Relaxed point defects in Dy4OsIn (F-43m)

Each is one defect in a periodic cell, named by the atoms that it adds and removes. Nearby atoms may have rearranged, and its site needn't be the most stable one. Unless it was free, the lattice is the bulk crystal's, which may come from another functional.

One Dy vacancy (Dy31In8Os8, net moment 0.2 μB), relaxed in r2SCAN:
47
Lattice="6.7903 0 6.7903 0 -6.7903 -6.7903 27.1611 0 0" pbc="T T T"
Dy 1.469 -5.569 -5.543
Os 12.053 -5.305 -5.208
In 4.544 -4.536 -4.521
Dy 20.359 -6.773 -4.153
Dy 23.761 -5.983 -3.435
Dy 21.103 -3.422 -3.368
Dy 26.48 -3.432 -3.358
Dy 10.197 -6.036 -3.34
In 2.305 -4.511 -2.279
In 15.853 -4.53 -2.26
In 4.544 -2.269 -2.255
Os 8.145 -5.196 -1.594
Os 21.904 -5.284 -1.507
Os 12.053 -1.582 -1.485
Dy 5.349 -5.495 -1.295
Dy 19.049 -5.491 -1.299
Dy 1.469 -1.247 -1.221
Dy 10.197 -3.45 -0.754
Dy 23.761 -3.355 -0.807
Dy 24.574 -6.768 -0.022
Dy 29.56 -6.762 -0.029
Dy 13.582 -4.076 0.007
Dy 27.164 -4.054 0.017
Dy 6.809 -2.805 0.002
Dy 20.359 -2.637 -0.017
Dy 9.476 -0.025 0.025
Dy 16.988 -3.396 0.779
Dy 30.558 -3.38 0.786
Dy 21.718 -5.462 1.317
Dy 12.245 -1.342 1.342
Dy 25.742 -1.258 1.258
Os 32.548 -5.177 1.522
Os 15.094 -1.523 1.523
Os 28.521 -1.601 1.601
In 22.654 -2.25 2.25
In 24.872 -4.509 2.275
In 9.091 -2.295 2.295
Dy 6.809 -0.002 2.805
Dy 14.341 -3.375 3.375
Dy 19.625 -3.361 3.361
Dy 16.988 -0.779 3.396
Dy 30.558 -0.786 3.38
Dy 13.582 -0.007 4.076
Dy 27.164 -0.017 4.054
In 24.872 -2.275 4.509
Os 32.548 -1.522 5.177
Dy 21.718 -1.317 5.462

One Os vacancy (Dy32In8Os7), relaxed in r2SCAN:
47
Lattice="6.7903 0 6.7903 0 -6.7903 -6.7903 27.1611 0 0" pbc="T T T"
Dy 9.307 -6.722 -6.683
Dy 1.342 -5.449 -5.428
In 18.081 -4.52 -4.513
Dy 20.491 -6.67 -4.267
Dy 10.194 -5.961 -3.378
Dy 23.8 -6.02 -3.374
Dy 7.619 -3.386 -3.378
Dy 12.779 -3.428 -3.427
Dy 26.378 -3.392 -3.388
Dy 13.593 -6.778 -2.615
Dy 27.178 -6.773 -2.614
In 2.299 -4.492 -2.278
In 15.848 -4.523 -2.27
In 18.089 -2.282 -2.255
Os 21.802 -5.359 -1.581
Os 25.649 -1.512 -1.501
Os 8.339 -5.242 -1.433
Dy 5.482 -5.449 -1.318
Dy 19.023 -5.448 -1.335
Dy 14.922 -1.347 -1.335
Dy 10.191 -3.389 -0.809
Dy 23.749 -3.412 -0.792
Dy 10.929 -6.76 0.003
Dy 27.158 -4.114 -0.027
Dy 6.82 -2.651 0.003
Dy 20.365 -2.6 0.027
Dy 17.771 -0.006 0.027
Dy 13.649 -4.273 0.108
Dy 17.003 -3.368 0.812
Dy 30.554 -3.397 0.783
Dy 21.687 -5.474 1.295
Dy 25.848 -1.313 1.334
Dy 12.254 -1.327 1.359
Os 18.882 -5.313 1.475
Os 32.444 -5.256 1.511
Os 15.057 -1.489 1.475
Os 28.695 -1.507 1.511
In 11.322 -4.49 2.287
In 9.091 -2.258 2.287
In 22.641 -2.29 2.278
Dy 6.77 -0.02 2.658
Dy 27.931 -3.361 3.417
Dy 16.943 -0.802 3.363
Dy 30.559 -0.783 3.402
In 11.335 -2.246 4.512
Dy 8.131 -1.309 5.472
Dy 29.837 -0.003 6.763

One In vacancy (Dy32In7Os8), relaxed in r2SCAN:
47
Lattice="6.7903 0 6.7903 0 -6.7903 -6.7903 27.1611 0 0" pbc="T T T"
Dy 17.784 -6.775 -6.762
Dy 1.303 -5.488 -5.421
Os 12.093 -5.315 -5.189
In 4.499 -4.506 -4.494
In 18.103 -4.501 -4.499
Dy 20.4 -6.761 -4.079
Dy 10.116 -5.974 -3.442
Dy 23.79 -6.01 -3.382
Dy 7.607 -3.464 -3.442
Dy 26.375 -3.421 -3.395
Dy 13.582 -6.789 -2.725
Dy 27.165 -6.786 -2.562
In 2.3 -4.49 -2.298
In 15.859 -4.512 -2.253
In 18.102 -2.268 -2.252
Os 21.869 -5.292 -1.543
Os 8.34 -5.24 -1.451
Os 25.625 -1.536 -1.51
Dy 5.49 -5.54 -1.374
Dy 19.033 -5.458 -1.262
Dy 14.913 -1.338 -1.262
Dy 10.192 -3.389 -0.767
Dy 23.753 -3.408 -0.77
Dy 10.859 -6.784 -0.016
Dy 29.815 -6.779 -0.011
Dy 13.551 -4.215 -0.002
Dy 27.173 -4.136 -0.011
Dy 6.796 -2.721 -0.016
Dy 20.386 -2.586 0.029
Dy 9.365 -0.029 -0.002
Dy 16.965 -3.405 0.8
Dy 30.537 -3.414 0.791
Dy 21.72 -5.441 1.303
Dy 12.236 -1.345 1.265
Dy 25.857 -1.304 1.336
Os 32.425 -5.233 1.455
Os 28.719 -1.526 1.455
Os 15.056 -1.487 1.601
In 9.074 -2.291 2.296
In 22.66 -2.268 2.291
Dy 6.728 -0.062 2.501
Dy 19.606 -3.379 3.396
Dy 27.941 -3.371 3.408
Dy 16.992 -0.765 3.396
Dy 30.531 -0.786 3.395
Os 18.859 -1.512 5.267
Dy 8.041 -1.3 5.416
